Relaxed structures: Pm-3n Mo3Ga(110) on R-3m LiPb(01-12)

1 cell of Mo3Ga(110) on 2 of LiPb(01-12), with [001] along [2-1-10]; the film is strained by +0.9% and +0.8% in the plane and −0.5% along its normal. The learned potential PET-MAD placed the film on the substrate, for up to three pairs of terminations. DFT then relaxed up to 6 Å on each side of the interface, with the rest of the substrate held and the rest of the film rigid, and the same atoms of each slab alone.

The interface (8 Ga, 10 Li, 24 Mo and 10 Pb atoms), relaxed in r2SCAN+rVV10:
52
Lattice="0 4.9729 0 -7.0423 0 0 0 0 38.4" pbc="T T F"
Li -7.026 0.011 6.941
Li -3.505 0.011 6.941
Pb -5.269 2.499 6.944
Pb -1.748 2.499 6.944
Pb -5.265 0.014 9.387
Pb -1.744 0.014 9.387
Li -7.023 2.501 9.472
Li -3.502 2.501 9.472
Li -7.023 0 11.915
Li -3.502 0 11.915
Pb -5.263 2.486 11.915
Pb -1.742 2.486 11.915
Pb -1.678 0.006 14.334
Li -6.903 2.492 14.366
Li -3.616 2.491 14.389
Pb -5.33 0.005 14.514
Li -3.337 0.004 16.736
Pb -1.739 2.489 16.683
Li -0.6 0.001 17.422
Pb -4.697 2.49 17.356
Mo -5.191 0.003 18.807
Mo -0.053 2.486 18.859
Mo -2.629 1.237 19.642
Mo -2.628 3.745 19.643
Mo -7.035 0.006 20.336
Mo -5.279 2.492 20.431
Ga -4.405 0.004 21.344
Ga -0.858 2.491 21.362
Mo -1.757 0.004 22.153
Mo -3.486 2.49 22.153
Mo -6.143 1.245 23.04
Mo -6.143 3.737 23.041
Mo -3.473 0.004 23.909
Mo -1.761 2.492 23.918
Ga -0.859 0.006 24.761
Ga -4.381 2.489 24.763
Mo -5.263 0.004 25.626
Mo -7.022 2.492 25.628
Mo -2.618 1.248 26.498
Mo -2.621 3.734 26.498
Mo -7.011 0.005 27.367
Mo -5.272 2.494 27.367
Ga -4.384 0.007 28.209
Ga -0.856 2.492 28.21
Mo -1.813 0.005 29.088
Mo -3.427 2.492 29.087
Mo -6.142 1.248 29.897
Mo -6.141 3.733 29.898
Mo -1.648 2.494 30.788
Mo -3.589 4.972 30.788
Ga -0.893 0.005 31.573
Ga -4.345 2.485 31.571

The strained slab of Pm-3n Mo3Ga(110) alone (8 Ga and 24 Mo atoms), relaxed in r2SCAN+rVV10:
32
Lattice="0 4.9729 0 -7.0423 0 0 0 0 25.92" pbc="T T F"
Mo -0.059 2.482 6.554
Mo -5.145 4.972 6.554
Mo -2.604 1.249 7.457
Mo -2.602 3.735 7.457
Mo -6.974 0.01 8.059
Mo -5.274 2.496 8.059
Ga -4.387 0.011 9.103
Ga -0.819 2.497 9.102
Mo -1.713 0.009 9.894
Mo -3.493 2.495 9.895
Mo -6.126 1.251 10.791
Mo -6.122 3.737 10.791
Mo -3.458 0.008 11.653
Mo -1.748 2.495 11.653
Ga -0.842 0.009 12.503
Ga -4.364 2.493 12.505
Mo -5.245 0.007 13.368
Mo -7.004 2.495 13.37
Mo -2.601 1.251 14.24
Mo -2.603 3.738 14.24
Mo -6.994 0.008 15.109
Mo -5.255 2.498 15.109
Ga -4.366 0.01 15.951
Ga -0.838 2.495 15.952
Mo -1.796 0.008 16.831
Mo -3.409 2.495 16.829
Mo -6.125 1.251 17.639
Mo -6.123 3.736 17.64
Mo -3.571 0.002 18.53
Mo -1.631 2.498 18.53
Ga -0.875 0.009 19.315
Ga -4.327 2.488 19.313

The interface (8 Ga, 10 Li, 24 Mo and 10 Pb atoms), relaxed in r2SCAN+rVV10:
52
Lattice="0 4.9729 0 -7.0423 0 0 0 0 38.4" pbc="T T F"
Li -7.026 0.011 6.614
Li -3.505 0.011 6.614
Pb -5.269 2.499 6.617
Pb -1.748 2.499 6.617
Pb -5.265 0.014 9.06
Pb -1.744 0.014 9.06
Li -7.023 2.501 9.145
Li -3.502 2.501 9.145
Li -7.023 0 11.588
Li -3.502 0 11.588
Pb -5.263 2.486 11.588
Pb -1.742 2.486 11.588
Li -3.523 2.378 14.028
Pb -5.278 4.854 14.021
Li -6.885 2.354 14.107
Pb -1.672 4.824 14.165
Li -3.703 0.22 16.341
Pb -1.483 2.4 16.466
Li -6.691 4.748 16.856
Pb -5.503 2.232 17.702
Ga -2.025 4.657 18.262
Mo -2.814 2.145 18.996
Mo -4.664 4.685 19.03
Mo -0.26 0.929 19.914
Mo -0.255 3.42 19.916
Mo -4.608 2.177 20.652
Mo -2.934 4.65 20.73
Ga -2.019 2.171 21.593
Ga -5.517 4.667 21.583
Mo -6.423 2.18 22.428
Mo -1.09 4.663 22.435
Mo -3.763 0.936 23.309
Mo -3.763 3.424 23.306
Mo -1.111 2.179 24.171
Mo -6.4 4.671 24.17
Ga -5.515 2.183 25.035
Ga -1.995 4.667 25.036
Mo -2.877 2.182 25.899
Mo -4.635 4.669 25.901
Mo -0.245 0.936 26.757
Mo -0.243 3.427 26.758
Mo -4.623 2.183 27.619
Mo -2.869 4.672 27.653
Ga -5.537 4.669 28.448
Ga -2.005 2.185 28.468
Mo -6.474 2.181 29.361
Mo -1.076 4.669 29.501
Mo -3.799 0.961 30.12
Mo -3.805 3.404 30.121
Mo -1.149 2.172 30.983
Mo -6.218 4.659 31.016
Ga -5.556 2.172 31.881

The strained slab of Pm-3n Mo3Ga(110) alone (8 Ga and 24 Mo atoms), relaxed in r2SCAN+rVV10:
32
Lattice="0 4.9729 0 -7.0423 0 0 0 0 26.88" pbc="T T F"
Ga -2.02 4.684 6.615
Mo -2.712 2.198 7.425
Mo -4.626 4.68 7.454
Mo -0.278 0.926 8.345
Mo -0.278 3.468 8.344
Mo -4.603 2.197 8.95
Mo -2.937 4.683 9.125
Ga -2.022 2.197 10.012
Ga -5.512 4.684 9.994
Mo -6.381 2.197 10.822
Mo -1.098 4.684 10.861
Mo -3.748 0.953 11.716
Mo -3.749 3.441 11.715
Mo -1.095 2.194 12.575
Mo -6.384 4.686 12.575
Ga -5.499 2.198 13.439
Ga -1.979 4.681 13.441
Mo -2.861 2.197 14.304
Mo -4.619 4.684 14.305
Mo -0.229 0.951 15.162
Mo -0.227 3.442 15.162
Mo -4.606 2.198 16.023
Mo -2.853 4.687 16.058
Ga -1.989 2.2 16.873
Ga -5.521 4.684 16.852
Mo -6.458 2.196 17.765
Mo -1.06 4.684 17.906
Mo -3.783 0.976 18.524
Mo -3.789 3.419 18.526
Mo -1.133 2.187 19.387
Mo -6.202 4.674 19.42
Ga -5.54 2.187 20.286

The interface (8 Ga, 10 Li, 24 Mo and 10 Pb atoms), relaxed in r2SCAN+rVV10:
52
Lattice="0 4.9729 0 -7.0423 0 0 0 0 38.4" pbc="T T F"
Li -7.026 0.011 6.99
Li -3.505 0.011 6.99
Pb -5.269 2.499 6.993
Pb -1.748 2.499 6.993
Pb -5.265 0.014 9.436
Pb -1.744 0.014 9.436
Li -7.023 2.501 9.521
Li -3.502 2.501 9.521
Li -7.023 0 11.964
Li -3.502 0 11.964
Pb -5.263 2.486 11.964
Pb -1.742 2.486 11.964
Li -3.602 2.193 14.331
Pb -1.704 4.849 14.376
Li -7.039 2.325 14.475
Pb -5.335 4.729 14.641
Pb -2.672 3.001 16.85
Li -3.383 0.519 16.927
Pb -5.887 2.032 17.216
Li -0.266 4.494 17.521
Ga -1.355 1.636 18.833
Ga -4.837 4.266 18.796
Mo -4.06 1.737 19.541
Mo -2.2 4.195 19.522
Mo -6.625 2.986 20.437
Mo -6.622 0.487 20.464
Mo -2.284 1.734 21.274
Mo -3.93 4.221 21.278
Ga -4.863 1.735 22.147
Ga -1.356 4.215 22.137
Mo -0.446 1.732 22.979
Mo -5.781 4.221 22.984
Mo -3.107 0.489 23.865
Mo -3.108 2.976 23.865
Mo -5.753 1.732 24.729
Mo -0.464 4.212 24.73
Ga -1.348 1.727 25.595
Ga -4.868 4.217 25.593
Mo -3.988 1.73 26.46
Mo -2.23 4.215 26.458
Mo -6.63 0.478 27.318
Mo -6.629 2.965 27.316
Mo -2.221 1.735 28.185
Mo -3.998 4.22 28.187
Ga -4.883 1.742 29
Ga -1.333 4.231 28.997
Mo -0.406 1.736 30.057
Mo -5.811 4.22 30.058
Mo -3.094 0.546 30.637
Mo -3.123 3.033 30.637
Mo -5.522 1.344 31.5
Mo -0.704 3.83 31.501

The strained slab of Pm-3n Mo3Ga(110) alone (8 Ga and 24 Mo atoms), relaxed in r2SCAN+rVV10:
32
Lattice="0 4.9729 0 -7.0423 0 0 0 0 25.92" pbc="T T F"
Ga -1.423 1.723 6.621
Ga -4.822 4.209 6.622
Mo -4.066 1.725 7.358
Mo -2.179 4.212 7.358
Mo -6.644 0.487 8.248
Mo -6.644 2.973 8.249
Mo -2.323 1.734 9.092
Mo -3.922 4.22 9.093
Ga -4.891 1.732 9.958
Ga -1.354 4.218 9.958
Mo -0.471 1.731 10.804
Mo -5.774 4.217 10.804
Mo -3.122 0.492 11.675
Mo -3.124 2.979 11.675
Mo -5.768 1.736 12.545
Mo -0.478 4.216 12.546
Ga -1.362 1.731 13.411
Ga -4.883 4.22 13.409
Mo -4.003 1.734 14.276
Mo -2.244 4.219 14.274
Mo -6.644 0.482 15.134
Mo -6.643 2.969 15.132
Mo -2.235 1.739 16.002
Mo -4.013 4.223 16.003
Ga -4.898 1.746 16.816
Ga -1.347 4.234 16.814
Mo -0.42 1.74 17.873
Mo -5.826 4.224 17.875
Mo -3.108 0.549 18.454
Mo -3.137 3.037 18.453
Mo -5.537 1.348 19.316
Mo -0.718 3.834 19.317
